Relaxed structures from a DFT study of a free-standing 0.7 nm thick (10-10) film of Ru (P63/mmc); 6 atomic layers, both faces Ru-terminated and cut 0.78 Å above the next layer

They can include metastable forms, forms that only their symmetry keeps from distorting, and reference structures, such as a clean host or a free molecule. Many lattices were held, and may come from another functional.

A film (6 Ru atoms), relaxed in PBEsol:
6
Lattice="2.7087 0 0 0 4.2646 0 0 0 20.5" pbc="T T F"
Ru 1.354 1.066 7.679
Ru 0 3.198 8.305
Ru 0 1.066 9.886
Ru 1.354 3.198 10.614
Ru 1.354 1.066 12.195
Ru 0 3.198 12.821

A film (6 Ru atoms), relaxed in r2SCAN:
6
Lattice="2.7087 0 0 0 4.2646 0 0 0 20.5" pbc="T T F"
Ru 1.354 1.066 7.644
Ru 0 3.198 8.29
Ru 0 1.066 9.884
Ru 1.354 3.198 10.616
Ru 1.354 1.066 12.21
Ru 0 3.198 12.856

A film (6 Ru atoms, net moment 0.8 μB), relaxed in r2SCAN:
6
Lattice="2.7087 0 0 0 4.2646 0 0 0 20.5" pbc="T T F"
Ru 1.354 1.066 7.642
Ru 0 3.198 8.292
Ru 0 1.066 9.884
Ru 1.354 3.198 10.616
Ru 1.354 1.066 12.208
Ru 0 3.198 12.858
